Relaxed structures: amorphous Ta54Ba46 oxide

A learned potential made each cell by melting and quenching, and DFT then relaxed it at 0 K.

A cell of the glass, with its volume free (Ba17O67Ta20), relaxed in r2SCAN+rVV10:
104
Lattice="12.0337 0 0 0 12.0337 0 0 0 12.0337" pbc="T T T"
Ba 9.687 2.112 0.258
O 5.702 4.647 0.314
Ta 7.578 8.258 0.37
O 3.295 10.34 0.611
O 5.531 8.432 0.819
O 11.432 4.582 0.934
Ta 5.097 6.529 0.883
O 8.709 4.416 0.989
O 5.244 11.808 1.026
O 11.222 7.429 1.111
Ba 4.15 2.684 1.243
O 8.962 11.391 1.186
Ta 10.159 5.916 1.258
O 7.009 6.475 1.482
O 11.827 1.701 1.649
O 1.84 3.874 1.611
O 0.077 11.021 1.63
Ta 7.209 11.997 1.557
O 2.335 0.638 1.661
Ba 1.647 6.657 1.858
O 8.116 8.681 2.034
O 7.416 1.664 2.161
Ta 3.667 11.423 2.283
O 4.193 6.528 2.451
Ta 0.328 3.397 2.634
Ba 10.433 9.43 2.737
Ta 0.657 0.283 2.786
O 9.734 6.168 3.084
O 3.861 9.724 3.214
O 6.773 11.126 3.228
O 10.482 3.63 3.342
Ba 7.572 4.216 3.297
O 4.627 0.634 3.392
O 5.055 3.855 3.469
O 0.45 5.067 3.694
O 2.192 11.415 3.723
O 1.08 8.565 3.785
O 0.799 2.048 3.904
Ba 5.935 8.277 3.858
O 11.67 11.58 4.385
Ta 10.683 5.312 4.591
Ta 2.433 9.49 4.56
Ta 6.066 0.232 4.781
O 7.064 6.134 4.811
Ta 4.592 3.522 5.222
Ba 10.028 1.671 5.325
O 2.778 3.397 5.316
O 7.817 0.417 5.352
O 10.41 9.28 5.423
O 9.546 6.754 5.542
O 3.366 8.328 5.623
O 5.539 1.917 5.69
O 9.788 4.187 5.745
O 11.89 6.328 5.781
O 5.442 11.009 5.93
Ta 11.694 10.444 6.103
O 1.636 10.511 6.069
Ba 1.691 1.368 6.402
O 4.824 4.918 6.395
Ta 7.737 6.802 6.401
O 6.65 8.303 6.445
Ba 2.283 5.799 6.482
Ta 10.819 7.513 6.961
Ba 8.17 10.345 6.964
O 10.748 11.649 7.093
O 11.545 2.351 7.353
O 11.921 9.011 7.477
O 9.093 7.966 7.633
O 7.449 5.532 7.705
Ba 3.724 10.19 7.995
O 3.653 0.868 8.072
O 9.149 1.488 8.259
Ba 9.62 4.228 8.383
O 11.196 6.425 8.416
O 2.429 3.613 8.549
O 2.981 6.999 8.687
Ta 11.021 1.222 8.77
O 0.681 0.355 8.859
Ba 6.742 1.253 9.003
Ba 5.276 5.49 8.971
Ta 3.39 2.236 9.319
O 7.818 10.882 9.377
O 5.02 3.012 9.693
O 11.101 2.56 10.125
O 1.663 9.297 10.108
O 7.813 4.043 10.34
Ta 2.628 7.712 10.335
Ba 11.209 8.255 10.35
O 4.752 11.496 10.261
O 4.337 8.842 10.397
O 10.303 11.841 10.475
Ba 0.997 4.142 10.852
O 2.583 1.988 10.993
O 6.652 6.826 11.042
Ta 8.65 11.076 10.998
O 1.155 6.759 11.057
Ba 1.228 11.711 11.274
O 9.063 9.197 11.441
O 7.573 0.599 11.534
Ta 4.902 10.241 11.563
Ta 7.479 5.174 11.731
O 3.669 6.546 11.653
O 9.023 6.616 11.84
O 6.872 10.14 11.905

A cell of the glass, with its volume free (Ba17O67Ta20), relaxed in r2SCAN+rVV10:
104
Lattice="11.9677 0 0 0 11.9677 0 0 0 11.9677" pbc="T T T"
O 2.505 3.188 0.138
O 7.037 2.068 0.163
O 9.234 4.978 0.25
O 0.404 10.31 0.434
O 3.213 11.21 0.727
O 3.52 6.234 0.811
O 6.272 6.713 0.807
Ba 5.48 4.164 0.944
Ba 10.44 7.026 1.087
Ba 9.497 2.165 1.157
Ba 5.561 11.947 1.244
Ta 10.682 10.616 1.432
O 8.758 10.185 1.539
Ta 4.507 7.527 1.636
O 1.404 1.001 1.842
O 1.06 4.263 1.808
O 6.203 9.05 1.896
Ta 2.288 2.547 1.981
O 10.763 0.199 2.321
O 4.077 2.212 2.273
O 3.286 8.537 2.746
O 11.182 9.35 2.685
O 7.446 1.205 2.765
O 8.655 3.802 3.019
Ta 7.748 9.229 2.962
O 8.707 7.672 3.084
O 10.971 5.367 3.167
O 1.347 6.817 3.218
Ba 1.942 10.785 3.245
O 4.669 6.513 3.336
O 6.121 3.955 3.63
Ta 0.92 5.006 3.624
O 1.894 3.213 3.903
Ta 7.249 2.525 3.989
O 11.206 2.544 4.1
Ta 10.034 4.053 4.315
O 8.285 10.542 4.314
Ta 3.05 7.298 4.353
O 6.655 8.778 4.578
O 4.169 11.418 4.565
Ba 7.013 6.236 4.689
Ba 11.055 7.768 4.786
Ba 10.24 0.169 4.896
O 2.284 5.622 5.031
O 8.757 2.517 5.179
O 1.182 0.636 5.308
O 5.953 1.791 5.295
Ba 4.083 3.848 5.284
O 11.938 4.548 5.319
O 2.223 8.643 5.282
O 9.348 5.18 5.643
Ta 0.676 2.372 5.67
Ta 5.016 0.246 5.942
O 4.415 6.896 5.928
O 11.459 10.05 5.904
Ta 7.633 9.696 6.036
O 8.989 8.398 6.286
O 6.285 11.059 6.65
O 1.913 3.12 6.835
O 11.264 2.054 6.928
O 8.987 10.886 6.869
Ba 1.903 10.414 7.192
O 6.529 8.531 7.287
O 3.852 0.329 7.373
O 6.603 5.664 7.372
Ba 9.042 3.316 7.489
Ta 10.531 9.719 7.511
O 4.711 3.488 7.645
Ba 0.708 5.502 7.689
Ta 5.113 7.245 7.656
O 11.216 7.954 7.72
O 3.774 8.416 8.16
O 6.937 2.579 8.533
Ba 8.661 7.063 8.533
O 11.659 10.77 8.533
Ta 5.884 4.368 8.725
O 4.539 5.863 8.936
O 10.48 5.078 9.141
O 9.14 9.631 9.152
Ba 5.148 10.464 9.178
Ba 3.164 2.319 9.367
Ba 11.126 1.031 9.546
O 7.793 4.85 9.709
O 6.229 7.714 9.788
O 1.726 4.581 9.896
O 7.879 0.057 9.991
O 2.492 10.007 10.108
Ta 6.819 1.749 10.299
O 9.022 2.477 10.33
O 5.253 0.76 10.381
O 5.464 3.497 10.404
Ta 9.442 4.316 10.527
Ba 2.767 7.317 10.489
O 1.446 0.705 10.576
Ta 8.564 10.376 10.739
O 11.355 3.449 11.285
O 6.692 10.156 11.318
O 8.503 8.393 11.421
Ta 6.543 8.165 11.546
Ta 1.872 11.098 11.46
O 10.052 11.252 11.52
Ta 0.982 4.406 11.599
O 0.572 6.195 11.784
O 4.612 8.556 11.893

A cell of the glass, with its volume free (Ba17O67Ta20), relaxed in r2SCAN+rVV10:
104
Lattice="12.0832 0 0 0 12.0832 0 0 0 12.0832" pbc="T T T"
O 9.158 6.836 0.019
O 0.95 0.581 0.221
O 8.355 9.57 0.233
Ta 1.746 7.873 0.269
O 11.865 7.982 0.296
O 1.149 3.922 0.603
O 1.571 9.93 0.788
Ta 0.143 11.155 0.824
Ta 3.113 3.861 0.862
O 6.168 11.036 0.944
O 4.123 5.353 1.108
O 10.301 2.085 1.313
O 4.185 2.278 1.266
Ba 10.463 4.926 1.297
Ba 5.275 8.021 1.424
O 2.406 7.538 1.935
O 7.005 1.549 2.119
O 10.019 8.709 2.297
O 8.628 11.765 2.481
Ta 9.017 1.852 2.623
Ta 6.771 11.768 2.603
O 0.013 11.394 2.658
Ba 0.534 1.981 2.839
O 2.678 3.584 2.789
O 8.61 3.59 2.956
O 7.355 7.39 3.176
O 4.96 0.441 3.405
Ta 4.07 2.251 3.359
Ba 1.928 9.567 3.518
O 5.802 10.198 3.494
O 9.748 6.043 3.562
Ta 9.153 7.89 3.665
Ba 2.842 5.896 4.004
O 4.755 7.705 3.979
O 10.114 1.491 4.099
O 11.878 4.056 4.115
O 0.234 7.046 4.179
O 5.032 3.362 4.429
Ba 10.194 11.005 4.445
O 2.796 1.598 4.471
O 8.207 9.302 4.587
O 7.13 0.007 4.726
Ta 6.339 8.414 4.693
Ba 7.325 4.775 4.927
Ta 11.107 5.506 4.888
Ta 5.019 11.309 5.075
O 3.273 10.876 5.198
O 10.233 7.828 5.461
O 0.256 9.872 5.523
O 2.057 7.749 5.871
Ta 0.056 8.069 5.897
O 6.834 7.231 5.987
O 5.7 9.763 6.022
O 9.827 4.825 6.069
Ta 7.563 0.607 6.504
O 2.931 5.156 6.517
O 0.165 5.889 6.473
O 9.34 0.088 6.621
O 5.274 0.446 6.577
O 7.68 2.444 6.635
Ba 10.648 2.408 6.644
Ba 3.684 2.749 6.866
O 1.278 1.504 7.202
O 6.17 4.674 7.289
Ta 2.021 6.439 7.443
Ba 2.433 9.931 7.544
O 0.362 8.005 7.797
O 7.15 11.859 8.137
O 3.36 7.424 8.292
Ba 6.197 8.23 8.29
Ta 7.074 3.637 8.48
Ba 10.523 6.132 8.616
O 4.637 10.476 8.745
Ta 5.242 0.146 8.782
O 8.947 3.562 8.763
O 3.485 0.903 8.946
O 11.274 0.904 8.876
Ta 1.065 1.013 8.948
O 5.994 2.117 8.851
O 1.488 5.305 8.988
Ba 9.868 10.813 8.981
O 8.127 6.447 9.36
O 1.359 11.307 9.458
O 7.363 9.87 9.865
O 0.975 2.602 10.04
O 6.456 4.474 10.124
O 10.124 8.515 10.166
Ba 4.203 6.043 10.336
Ta 1.113 4.419 10.699
O 5.726 12.07 10.656
Ba 10.177 2.315 10.768
O 11.375 4.725 10.75
O 8.521 0.189 11.019
O 3.169 3.814 11.021
Ta 7.786 5.822 11.066
Ba 3.268 11.203 11.27
Ta 7.351 10.906 11.355
O 1.749 6.191 11.475
O 3.305 8.498 11.482
O 6.304 6.78 11.617
Ba 6.313 2.414 11.755
O 8.41 4.194 11.87
O 10.796 10.531 11.883
Ta 10.025 8.593 11.972

A cell of the glass, with its volume free (Ba17O67Ta20), relaxed in r2SCAN+rVV10:
104
Lattice="11.964 0 0 0 11.964 0 0 0 11.964" pbc="T T T"
O 1.346 1.942 0.145
Ta 5.498 1.778 0.16
O 3.688 5.068 0.187
O 8.445 8.095 0.24
O 0.305 8.835 0.387
O 2.635 11.356 0.63
O 9.602 5.673 1.084
O 6.978 1.434 1.268
O 4.085 2.333 1.289
O 11.937 11.099 1.464
O 10.941 1.634 1.604
O 1.73 3.978 1.609
O 6.703 6.376 1.793
O 4.175 9.864 1.841
Ta 0.796 2.372 1.917
Ba 6.657 10.767 1.866
O 10.384 8.276 1.97
Ba 8.466 3.491 2.117
Ta 8.299 7.228 2.059
O 9.022 11.584 2.06
Ta 0.196 9.2 2.309
Ta 2.963 11.463 2.441
Ta 10.69 11.89 2.658
O 1.817 1.068 2.81
Ba 4.279 4.367 2.805
O 1.039 7.684 2.901
O 7.744 8.723 2.972
O 4.682 0.036 3.178
O 1.827 10.168 3.214
O 11.95 3.304 3.523
Ba 3.585 7.956 3.603
O 11.053 10.156 3.651
O 6.724 4.112 3.819
O 8.671 6.271 3.808
Ba 11.509 5.869 3.895
O 10.942 0.821 4.285
O 5.103 6.107 4.496
O 9.409 3.112 4.587
O 6.898 11.79 4.646
Ta 6.918 5.797 4.711
Ta 5.088 11.507 5.032
O 3.085 0.031 5.102
O 3.857 3.175 5.064
O 1.903 6.084 5.056
O 4.953 9.649 5.073
Ta 11.108 2.681 5.179
Ba 8.481 9.734 5.279
Ba 0.636 11.29 5.56
Ba 7.226 2.352 5.66
O 1.15 2.009 5.829
O 6.842 7.612 5.818
Ta 3.058 1.83 5.986
O 11.312 4.199 6.257
O 7.146 4.92 6.33
O 5.025 0.915 6.409
O 3.735 7.534 6.51
Ta 1.871 7.027 6.612
O 10.4 1.505 6.734
O 11.73 7.179 6.662
Ta 5.533 8.55 6.93
O 1.515 9.023 6.853
O 10.718 10.08 6.869
Ba 4.509 4.931 7.21
O 6.692 9.999 7.213
Ba 9.391 5.526 7.599
O 3.226 2.477 7.722
O 4.073 9.931 7.672
Ta 11.333 8.661 7.819
O 1.815 11.709 8.029
O 2.028 5.928 8.08
Ta 9.596 1.41 8.419
Ba 0.766 3.285 8.408
Ta 2.367 10.027 8.381
O 5.795 7.658 8.525
O 9.736 8.019 8.455
O 8.485 2.942 8.606
O 8.557 11.932 8.805
Ba 4.724 0.588 8.995
O 5.946 4.339 9.182
O 0.665 9.12 9.23
Ba 7.738 9.433 9.51
O 10.922 1.388 9.688
O 10.896 4.743 9.749
Ta 7.222 3.578 10.225
O 8.158 5.547 10.18
O 3.038 10.395 10.162
O 6.741 1.711 10.383
O 1.719 4.185 10.5
O 4.053 2.439 10.709
Ba 1.482 6.684 10.834
O 10.729 7.03 10.927
O 10.036 10.129 11.044
Ba 0.611 11.543 10.957
Ta 9.739 5.193 11.115
Ba 5.617 6.576 11.243
O 9.051 3.405 11.402
O 5.777 9.413 11.382
Ba 9.01 0.712 11.611
O 3.391 8.149 11.743
Ta 2.818 3.451 11.767
Ta 4.034 9.871 11.828
O 5.083 11.927 11.781
O 6.35 3.771 11.904
Ta 10.329 8.537 11.942

A cell of the glass, with its volume free (Ba17O67Ta20), relaxed in r2SCAN+rVV10:
104
Lattice="12.0084 0 0 0 12.0084 0 0 0 12.0084" pbc="T T T"
O 10.987 1.407 0.121
O 6.965 9.985 0.276
O 6.588 7.111 0.453
Ba 8.183 0.561 0.666
Ba 9.38 8.872 0.779
Ta 5.083 2.866 0.9
O 3.654 1.496 1.069
O 1.727 7.408 1.105
O 11.472 10.684 1.086
O 3.782 4.153 1.198
Ta 5.755 8.896 1.16
Ba 2.191 10.08 1.223
O 9.946 3.878 1.345
O 1.064 2.515 1.547
O 11.283 6.401 1.591
Ta 11.144 2.488 1.812
O 6.203 4.432 1.895
O 8.596 6.099 2.139
O 5.997 1.451 2.201
Ta 6.651 6.266 2.241
O 4.896 7.175 2.328
O 4.948 10.178 2.431
Ta 2.451 1.484 2.607
Ta 0.782 7.204 2.742
O 7.138 8.405 2.712
O 1.312 0.081 2.77
O 10.172 1.319 2.807
O 7.563 11.265 2.83
Ta 10.275 5.371 2.931
O 9.742 9.556 3.198
O 11.396 3.831 3.345
Ta 5.691 11.807 3.307
O 0.847 8.921 3.409
O 3.86 0.32 3.553
Ba 3.881 4.877 3.722
O 1.897 6.294 3.902
O 2.519 2.734 3.953
Ta 8.103 9.593 3.966
Ba 7.357 2.97 4.125
O 11.239 6.549 4.068
Ba 11.349 11.316 4.122
O 6.483 5.918 4.154
O 9.051 5.017 4.537
Ba 4.557 8.431 4.816
O 6.296 10.415 4.809
O 6.088 0.821 4.936
O 8.372 7.941 4.982
O 5.055 3.206 5.451
O 8.806 10.635 5.529
Ba 0.789 3.759 5.594
Ta 7.892 6.232 5.572
O 1.258 1.069 5.919
O 8.455 1.47 6.029
Ta 7.47 11.916 6.008
Ba 3.73 0.713 6.314
Ba 0.084 7.858 6.27
O 6.297 7.223 6.461
O 6.921 4.669 6.607
O 11.183 11.473 6.738
O 3.23 4.348 6.883
O 3.002 7.418 6.868
O 4.021 10.002 6.91
Ta 5.179 3.992 7.109
O 9.04 6.254 7.063
O 0.866 5.711 7.439
Ta 0.279 0.753 7.484
O 11.581 2.449 7.616
Ba 9.327 3.596 7.649
O 7.04 11.564 7.729
Ta 3.187 8.875 8.131
O 1.4 9.654 8.058
Ta 2.547 5.731 8.197
O 5.364 2.526 8.293
O 4.826 5.593 8.334
Ta 6.276 7.057 8.327
O 10.665 8.083 8.396
O 2.011 0.473 8.497
Ba 9.612 10.468 8.475
O 7.697 8.362 8.655
Ta 9.295 6.951 9.01
O 4.922 8.159 9.01
O 7.409 5.913 9.323
O 10.195 5.352 9.422
O 2.461 7.345 9.374
O 11.704 11.946 9.368
O 7.947 3.008 9.61
Ta 1.529 10.91 9.644
O 3.286 10.204 9.74
O 2.266 4.779 9.778
Ba 5.99 10.285 9.869
Ta 6.32 2.324 10.079
O 6.573 0.592 10.486
Ba 0.175 7.074 10.689
O 0.31 9.788 10.679
O 9.47 7.424 10.825
Ba 2.007 2.477 10.967
O 4.618 2.9 10.989
O 9.639 11.058 11.067
O 1.488 11.947 11.33
Ba 8.495 4.919 11.511
Ta 11.385 11.578 11.513
Ba 3.814 6.376 11.613
O 6.843 2.839 11.961
O 4.342 8.89 12.004

A cell of the glass, with its volume free (Ba17O67Ta20), relaxed in r2SCAN+rVV10:
104
Lattice="11.9706 0 0 0 11.9706 0 0 0 11.9706" pbc="T T T"
O 1.232 3.154 0.04
O 7.346 3.412 0.03
O 5.469 5.862 0.083
O 2.329 9.764 0.395
Ta 11.4 2.615 0.604
O 3.582 4.055 0.566
O 0.697 7.331 0.583
Ta 2.591 7.865 0.747
O 9.942 8.043 0.937
O 9.659 1.395 1.014
O 10.002 3.907 0.987
O 6.941 8.429 1.014
O 0.127 0.82 1.201
Ta 10.585 11.593 1.157
O 3.063 1.409 1.333
Ta 8.272 2.759 1.48
Ta 2.208 2.975 1.806
Ta 11.515 8.263 1.786
O 11.787 10.14 1.775
Ba 6.56 10.952 1.802
O 3.83 7.039 1.937
O 6.905 1.552 1.981
O 0.311 3.367 2.276
Ba 5.488 4.837 2.348
O 9.309 10.935 2.458
O 1.974 8.456 2.619
Ba 2.022 11.392 2.604
O 8.043 3.918 2.909
O 3.232 3.93 3.087
O 5.273 9.092 3.211
O 11.1 7.539 3.439
Ba 10.521 4.861 3.579
Ba 8.008 8.209 3.603
O 1.885 1.861 3.725
Ta 3.779 8.183 3.685
O 9.592 1.479 3.889
O 6.546 6.243 4.184
O 4.473 1.27 4.319
O 11.457 11.315 4.431
Ta 9.612 11.704 4.383
O 7.686 11.034 4.466
Ba 7.003 2.053 4.624
Ta 3.333 2.689 4.729
O 3.052 9.513 4.802
O 4.963 3.91 4.969
O 4.146 6.824 4.962
Ba 0.532 8.97 5.3
O 1.742 4.176 5.386
O 9.113 6.22 5.616
Ta 5.71 5.591 5.678
Ba 0.076 1.755 5.775
O 10.252 3.633 5.824
O 8.759 9.086 6.029
O 7.197 4.338 6.214
Ba 3.992 11.57 6.301
O 9.319 11.872 6.289
O 5.914 9.772 6.376
O 3.025 2.141 6.539
Ta 7.417 10.82 6.472
O 6.483 0.476 6.618
Ta 2.309 5.159 6.863
O 1.817 6.943 6.87
Ta 9.416 7.539 6.916
Ta 9.029 4.366 6.991
O 4.18 5.182 7.118
O 6.241 6.882 7.053
O 11.172 7.921 7.131
O 1.693 10.396 7.182
Ba 3.969 8.315 7.516
Ba 5.67 2.855 7.988
O 9.907 5.659 8.075
O 8.908 2.951 8.191
O 0.183 0.494 8.362
O 1.439 4.638 8.405
O 8.362 7.768 8.495
O 7.673 10.749 8.477
O 7.251 4.934 8.744
Ta 0.93 10.768 8.823
Ta 6.78 6.669 8.93
Ba 9.635 0.612 9.102
O 4.509 10.412 9.1
Ba 0.499 7.088 9.221
O 11.425 9.757 9.217
O 6.039 0.873 9.572
Ba 1.57 2.368 9.621
O 2.18 9.132 9.579
O 4.996 6.523 9.676
O 4.115 3.695 9.922
Ta 6.308 11.025 9.867
O 6.395 8.841 10.083
O 2.144 11.675 10.194
Ba 9.175 4.544 10.489
Ba 9.121 9.063 10.639
O 11.023 2.549 10.728
Ta 3.341 10.252 10.699
O 7.569 6.701 10.783
Ta 3.998 5.187 11.039
O 2.568 6.399 11.219
O 7.521 11.105 11.273
O 10.357 11.165 11.411
O 4.842 11.17 11.522
Ta 6.042 7.702 11.593
O 4.196 8.447 11.583
Ba 5.147 1.85 11.81
